Relaxed structures: Y3Bi on amorphous ZrO2

The learned potential PET-MAD made the oxide and the electrode by melting and quenching. DFT then relaxed the atoms toward forces of 0.1 eV/Å.

A periodic stack of oxide and electrode (Bi9O84Y27Zr42), relaxed in r2SCAN:
162
Lattice="10.5 0 0 0 10.5 0 0 0 25.122" pbc="T T T"
O 10.355 8.222 -0.002
Zr 6.541 8.389 0.057
Zr 3.912 10.44 0.154
Zr 7.893 1.705 0.357
Zr 3.585 3.377 0.418
O 7.478 3.767 0.874
O 5.842 6.615 0.946
O 7.011 10.381 0.909
O 1.798 2.705 1.091
O 10.187 4.831 1.097
O 9.766 2.311 1.238
O 4.807 8.937 1.17
Zr 9.587 6.732 1.271
O 4.537 1.571 1.412
O 2.118 10.481 1.373
O 2.275 7.553 1.464
O 8.006 8.194 1.677
O 3.897 4.815 1.766
O 10.277 10.316 2.038
Zr 4.128 7.142 2.08
O 7.615 1.697 2.55
Zr 0.967 1.661 2.586
Zr 8.718 3.683 2.598
Zr 8.249 9.96 2.573
Zr 1.522 8.859 2.772
O 8.539 5.76 2.891
O 10.387 7.603 2.925
Zr 5.465 1.251 3.235
O 3.504 8.68 3.387
O 2.644 2.685 3.684
O 10.378 2.995 3.706
O 4.997 6.22 3.743
Zr 3.69 4.484 3.798
O 2.193 5.803 3.767
O 6.632 10.132 3.859
O 5.48 3.086 4.052
O 1.428 0.353 4.188
Zr 9.065 6.987 4.407
O 9.091 9.243 4.532
O 8.123 3.678 4.61
O 4.228 0.628 4.742
O 1.431 8.363 4.959
O 7.25 7.462 5.123
Zr 3.405 9.24 5.327
O 10.203 5.722 5.474
Zr 2.458 1.873 5.576
Zr 1.83 6.331 5.636
Zr 10.007 3.555 5.712
Zr 5.316 6.735 5.699
O 3.666 5.308 5.779
Zr 7.249 9.512 5.792
Zr 6.579 3.159 5.863
Zr 0.203 9.98 5.903
O 1.548 3.718 6.12
O 10.303 1.557 6.244
O 6.883 1.129 6.316
O 5.292 8.936 6.269
O 4.219 2.607 6.462
O 6.043 4.94 6.618
O 2.312 0.006 6.669
O 8.902 9.803 7.013
O 8.436 3.523 7.157
Y 4.933 0.837 7.656
Y 3.819 4.366 7.762
Y 8.625 1.379 7.934
Y 7.279 5.009 8.525
Y 2.053 9.072 8.495
Y 5.402 8.191 8.593
Y 9.06 8.495 8.769
Bi 2.436 2.075 9.666
Y 5.286 3.105 10.724
Y 7.188 0.079 10.923
Bi 8.563 3.059 10.875
Bi 0.737 7.544 10.95
Y 0.16 0.358 10.964
Y 3.924 9.934 11.003
Y 3.789 6.461 11.16
Bi 6.962 7.292 11.18
Y 0.86 4.367 11.83
Y 2.572 1.568 12.996
Y 8.998 8.623 13.223
Y 7.255 5.056 13.449
Bi 4.026 4.297 13.47
Y 1.953 8.857 13.558
Y 9.58 1.881 13.735
Y 5.368 8.484 13.842
Y 5.984 1.421 13.856
Bi 10.123 5.132 14.649
Bi 3.581 0.396 15.749
Bi 7.999 10.42 15.736
Y 2.666 6.302 15.835
Bi 5.908 6.229 16.194
Y 1.46 3.064 16.288
Y 5.045 3.284 16.55
Y 8.742 7.372 16.538
Y 8.535 3.031 16.727
Y 0.522 10.294 16.665
Y 5.632 9.102 17.47
O 2.091 6.639 17.919
O 9.43 6.253 18.298
O 7.58 8.335 18.342
O 1.809 3.349 18.574
Zr 0.634 5.205 18.629
O 5 3.034 18.663
O 3.794 8.976 18.665
O 0.088 0.106 18.842
O 8.445 1.918 18.815
O 6.049 0.035 19.136
Zr 8.236 10.228 19.11
Zr 0.113 2.246 19.206
Zr 3.182 7.196 19.513
Zr 6.845 3.144 19.628
Zr 8.26 6.96 19.843
Zr 3.449 3.764 19.895
O 4.554 5.769 19.882
Zr 4.181 0.059 20.023
O 2.991 1.682 20.149
O 9.406 8.617 20.13
O 10.094 4.007 20.208
O 7.416 5.011 20.25
O 2.01 5.4 20.303
O 1.775 8.116 20.632
Zr 0.499 9.732 20.69
O 6.657 7.549 21.006
O 5.252 3.66 21.174
O 4.419 8.739 21.173
O 7.801 10.383 21.24
O 0.194 1.367 21.317
O 7.845 2.519 21.4
O 2.426 10.254 21.575
O 5.219 0.752 21.657
Zr 5.694 5.877 21.709
O 9.115 6.411 21.716
O 2.692 3.48 21.855
Zr 8.905 4.27 21.94
Zr 6.259 9.342 22.102
Zr 2.217 1.601 22.363
O 3.646 6.45 22.351
Zr 1.909 5.332 22.493
Zr 8.957 0.98 22.586
Zr 2.856 8.399 22.556
O 10.275 9.61 22.67
Zr 5.611 2.46 22.784
O 7.034 4.611 22.835
O 1.191 7.22 22.983
O 0.07 4.712 23.102
Zr 9.535 7.697 23.239
O 5.937 6.834 23.539
O 7.752 8.802 23.469
O 6.97 1.347 23.672
O 9.105 2.845 23.693
O 3.81 1.67 23.85
O 5.113 9.455 23.83
O 0.984 1.54 23.945
O 2.393 9.595 24.144
O 5.165 3.853 24.328
O 2.262 4.351 24.325
O 9.198 0.393 24.593
O 8.417 6.465 24.668
Zr 0.32 3.47 24.826
Zr 6.66 5.255 24.778
Zr 0.526 10.166 24.998

A periodic stack of oxide and electrode (Bi9O84Y27Zr42), relaxed in r2SCAN:
162
Lattice="10.5 0 0 0 10.5 0 0 0 24.9155" pbc="T T T"
O 3.571 3.173 0.018
Zr 6.551 6.19 0.027
O 4.393 10.308 0.041
O 8.415 4.782 0.135
Zr 3.664 8.439 0.113
Zr 8.091 9.355 0.162
Zr 1.385 5.757 0.322
O 0.458 0.668 0.532
Zr 7.595 2.759 0.605
Zr 1.692 2.357 0.737
O 5.733 1.806 0.799
O 4.894 6.893 0.856
O 8.294 0.819 1.116
O 6.129 4.372 1.086
O 2.463 7.147 1.279
O 6.5 9.269 1.394
O 7.821 6.941 1.472
O 1.949 4.236 1.697
Zr 4.481 3.549 1.826
O 0.035 6.265 1.847
O 9.326 9.034 1.906
O 3.238 1.491 2.002
Zr 5.146 0.239 2.143
O 8.541 3.243 2.329
O 3.912 9.092 2.325
Zr 8.766 5.339 2.402
Zr 9.777 0.575 2.469
O 0.762 2.025 2.668
Zr 3.979 7.086 2.913
O 3.917 5.006 3.139
Zr 7.428 8.37 3.098
O 5.385 2.349 3.194
Zr 0.237 8.007 3.22
O 0.985 9.92 3.216
O 5.979 6.957 3.391
O 6.485 10.217 3.644
Zr 2.195 0.996 3.81
Zr 1.701 4.694 3.753
O 1.934 6.821 3.815
O 10.207 4.463 3.899
O 9.024 7.011 3.864
O 7.421 4.817 4.133
O 8.939 1.223 4.207
O 2.637 2.998 4.509
Zr 8.635 3.212 4.638
O 4.009 0.575 4.744
Zr 4.978 2.678 5.105
O 4.137 7.174 5.054
Zr 7.518 0.041 5.322
Zr 6.162 6.163 5.308
O 7.091 8.233 5.315
O 0.499 8.174 5.461
O 6.955 2.147 5.623
O 1.302 0.922 5.702
O 1.809 5.175 5.846
Zr 8.977 7.715 5.944
O 5.229 4.425 6.027
Zr 2.36 7.111 5.977
O 9.718 3.071 6.34
O 7.9 6.03 6.513
Y 1.506 3.023 6.609
Zr 4.083 0.076 6.81
O 8.87 9.778 6.771
O 6.019 10.212 6.792
O 3.954 2.138 6.872
O 2.568 9.149 6.903
Zr 0.555 10.001 6.912
Y 8.716 2.356 8.121
Bi 4.726 6.835 8.246
Y 4.829 3.598 8.276
Y 7.843 5.74 8.638
Y 7.142 9.376 8.564
Bi 10.413 7.463 8.882
Bi 1.008 1.443 9.27
Y 2.512 8.938 9.362
Y 1.87 5.036 9.674
Bi 4.726 0.384 9.898
Y 6.944 2.077 11.054
Y 4.445 6.585 11.201
Y 9.604 10.329 11.198
Y 9.614 4.079 11.36
Bi 4.106 3.545 11.545
Bi 7.749 7.403 11.473
Y 1.206 7.622 12.161
Y 2.428 0.864 12.328
Y 5.707 9.435 12.735
Y 6.376 5.05 13.214
Y 1.996 4.545 13.497
Y 9.175 2.164 14.018
Bi 3.812 7.174 14.206
Y 5.509 1.864 14.268
Y 9.155 6.63 14.253
Bi 0.252 9.401 14.945
Y 3.512 10.063 15.779
Bi 0.188 4.492 16.105
Y 7.639 10.033 16.24
Y 7.357 3.918 16.34
Y 6.183 7.002 16.419
Y 3.145 3.186 16.509
Y 2.644 6.838 17.144
Y 0.156 1.175 17.234
O 5.113 3.485 17.351
Y 9.556 7.163 17.687
Zr 5.717 1.589 18.16
O 7.515 2.769 18.249
O 4.702 6.798 18.151
O 2.858 4.77 18.276
O 6.886 10.345 18.333
O 7.469 7.633 18.364
O 1.126 7.129 18.707
Zr 4.947 4.861 18.859
Zr 5.136 8.801 18.902
O 0.038 2.951 19.029
O 0.19 0.044 19.202
O 4.494 0.255 19.258
O 9.481 5.451 19.337
Zr 1.073 4.75 19.353
Zr 8.57 10.075 19.539
Zr 8.538 3.583 19.673
Zr 1.67 8.97 19.677
O 5.178 2.774 19.932
O 6.788 4.958 20.026
O 3.54 8.265 20.218
O 8.841 1.555 20.289
Zr 7.697 6.795 20.279
O 9.213 8.302 20.476
O 2.209 2.831 20.558
Zr 0.516 1.604 20.657
Zr 3.766 1.418 20.785
O 6.167 7.957 20.808
O 2.071 0.213 20.911
O 4.396 5.422 20.928
O 1.746 5.422 21.112
O 7.234 10.332 21.171
O 1.333 8.009 21.517
O 7.934 3.47 21.677
O 0.111 3.459 21.808
Zr 5.819 4.031 21.842
Zr 3.249 6.887 21.759
O 8.751 6.076 21.945
O 4.674 0.336 22.254
O 10.11 0.664 22.258
Zr 8.067 1.409 22.337
O 4.003 2.992 22.332
Zr 10.075 7.59 22.39
Zr 6.037 9.217 22.489
Zr 2.119 3.894 22.552
O 6.209 5.363 23.15
O 4.382 8.016 23.082
O 6.31 2.454 23.206
Zr 9.363 4.409 23.214
O 2.706 5.672 23.498
O 2.215 1.51 23.642
O 7.196 0.045 23.672
O 9.712 9.017 23.727
Zr 0.917 10.413 23.694
O 10.496 6.165 23.76
O 7.072 7.978 23.844
O 8.88 2.496 23.941
Zr 4.574 1.608 23.964
O 1.934 8.794 24.108
O 0.851 3.825 24.295

A periodic stack of oxide and electrode (Bi9O84Y27Zr42), relaxed in r2SCAN:
162
Lattice="10.5 0 0 0 10.5 0 0 0 25.0563" pbc="T T T"
O 4.503 2.545 0.077
Zr 9.813 4.123 0.444
Zr 6.847 5.679 0.42
Zr 3.682 7.363 0.394
O 2.485 0.483 0.463
Zr 8.777 9.04 0.459
O 8.574 2.328 0.65
O 1.076 2.815 0.644
O 4.777 9.15 0.688
O 1.971 8.222 1.114
O 10.49 10.466 1.145
Zr 6.472 2.36 1.168
O 0.707 5.256 1.304
O 5.08 6.224 1.33
O 7.227 7.825 1.3
O 3.075 4.158 1.639
O 9.806 7.812 1.661
O 8.442 5.333 1.8
O 7.862 10.257 1.899
O 5.187 0.988 2.019
O 6.181 4.205 2.054
Zr 1.915 9.98 2.196
Zr 9.401 1.256 2.439
Zr 5.935 9.592 2.365
Zr 1.05 6.764 2.488
Zr 1.571 3.31 2.74
O 9.916 3.298 2.673
O 3.194 6.787 2.79
Zr 4.415 4.931 2.897
O 7.569 2.163 2.999
Zr 8.264 7.268 3.062
O 1.11 1.264 3.195
O 3.718 9.688 3.433
Zr 8.057 4.132 3.536
O 1.046 8.818 3.643
O 6.07 8.116 3.746
O 3.575 2.937 3.765
O 1.571 4.895 3.933
O 10.082 6.531 3.888
O 6.121 0.199 4.406
O 9.217 0.833 4.402
Zr 4.209 1.156 4.434
O 7.579 5.912 4.438
Zr 3.809 7.665 4.64
O 8.616 8.563 4.609
O 6.296 3.467 4.658
O 4.556 5.762 4.752
Zr 7.537 1.767 5.311
Zr 0.102 8.013 5.286
O 8.841 3.69 5.393
Zr 0.502 0.917 5.46
O 2.07 7.12 5.538
O 2.602 0.738 5.572
Zr 6.798 9 5.576
O 0.94 2.927 6.015
Zr 1.419 5 6.02
Zr 5.186 4.17 6.186
O 4.98 8.271 6.249
O 4.833 1.993 6.328
O 0.042 9.66 6.408
Zr 8.243 5.504 6.456
O 7.143 0.208 6.746
O 3.167 4.346 6.679
O 10.157 6.49 6.681
O 6.271 5.648 7.024
O 7.675 8.074 7.198
Y 2.775 2.236 7.297
Y 9.663 2.957 7.569
Y 8.948 10.086 7.922
Y 5.813 7.382 8.226
Y 6.114 1.635 8.311
Y 0.037 6.738 8.892
Bi 8.24 4.671 9.83
Y 2.741 9.854 9.775
Bi 3.088 6.662 9.935
Bi 3.543 2.305 10.401
Bi 6.142 9.721 10.38
Y 1.093 4.172 10.598
Bi 10.291 9.426 10.829
Y 8.492 1.642 10.895
Y 5.406 4.696 11.282
Y 7.966 7.329 11.557
Y 4.64 7.93 12.625
Y 1.123 1.223 12.732
Y 1.309 7.326 12.674
Y 4.848 0.895 12.762
Y 9.53 4.239 13.292
Y 8.375 10.352 13.978
Y 2.874 4.351 14.088
Bi 9.23 7.29 14.382
Y 6.353 5.87 14.471
Bi 2.775 9.609 14.635
Bi 6.284 2.715 14.712
Bi 0.128 2.472 15.56
Y 5.636 9.414 16.091
Y 3.195 1.922 16.326
Y 3.855 6.866 16.61
Y 0.711 6.081 16.662
Y 0.347 9.953 16.667
Y 7.998 1.403 17.229
Y 8.311 7.265 17.321
Y 5.662 4.052 17.75
O 10.415 8.099 17.765
O 4.766 8.651 18.056
O 7.568 5.268 18.229
O 0.729 4.472 18.294
O 3.598 2.952 18.362
O 2.127 6.846 18.486
O 4.499 5.807 18.65
Zr 2.623 4.671 18.863
Zr 9.344 4.599 18.999
O 8.746 2.621 19.082
O 7.354 7.878 19.058
O 7.635 0.386 19.168
Zr 3.135 1.062 19.426
Zr 3.772 7.643 19.663
Zr 6.189 9.403 19.68
Zr 9.971 1.084 19.809
Zr 0.509 7.887 19.825
Zr 6.355 6.223 19.855
O 9.734 6.392 19.929
O 5.13 0.921 20.021
O 2.503 9.72 20.035
O 1.32 1.955 20.196
Zr 6.82 2.034 20.241
O 6.07 4.03 20.249
O 10.104 9.64 20.332
O 2.327 4.568 20.854
O 9.657 4.147 21.143
O 4.678 8.921 21.144
O 2.152 7.454 21.158
O 4.72 6.244 21.379
O 7.273 9.253 21.507
O 8.659 1.108 21.609
Zr 0.927 3.346 21.839
O 7.388 5.989 21.784
O 10.188 7.746 22.003
Zr 2.765 9.41 22.122
O 6.63 2.587 22.244
Zr 9.459 5.917 22.308
Zr 6.054 7.792 22.34
Zr 9.134 9.499 22.256
Zr 5.901 4.483 22.471
Zr 2.879 5.983 22.49
O 3.994 4.2 22.945
O 0.91 5.184 22.878
O 1.026 10.197 22.9
O 3.954 0.22 22.988
O 1.987 2.373 23.306
O 3.514 7.899 23.402
Zr 8.049 1.903 23.526
O 9.972 2.754 23.597
O 8.193 8.278 23.738
O 5.841 6.268 23.831
O 9.204 0.157 24.033
O 8.915 5.457 24.237
Zr 0.706 1.044 24.389
O 6.823 3.82 24.466
O 6.538 0.936 24.627
O 2.868 5.724 24.575
Zr 2.923 3.64 24.699
Zr 4.464 0.52 24.806
